Relaxed crystal structures

Tm4As3Se (I4/mmm), relaxed in r2SCAN:
{"group": "I4/mmm", "cell": {"a": 5.696, "c": 11.403}, "sites": [["Tm", "4c", 0, 0.5, 0], ["Tm", "4e", 0, 0, 0.2448], ["As", "2a", 0, 0, 0], ["As", "4d", 0, 0.5, 0.25], ["Se", "2b", 0, 0, 0.5]]}

ErZnAsSe (P4/nmm), relaxed in r2SCAN:
{"group": "P4/nmm", "origin": 2, "cell": {"a": 4.043, "c": 11.655}, "sites": [["Zn", "2a", 0.75, 0.25, 0], ["As", "2c", 0.25, 0.25, 0.1264], ["Er", "2c", 0.25, 0.25, 0.3602], ["Se", "2c", 0.25, 0.25, 0.6139]]}
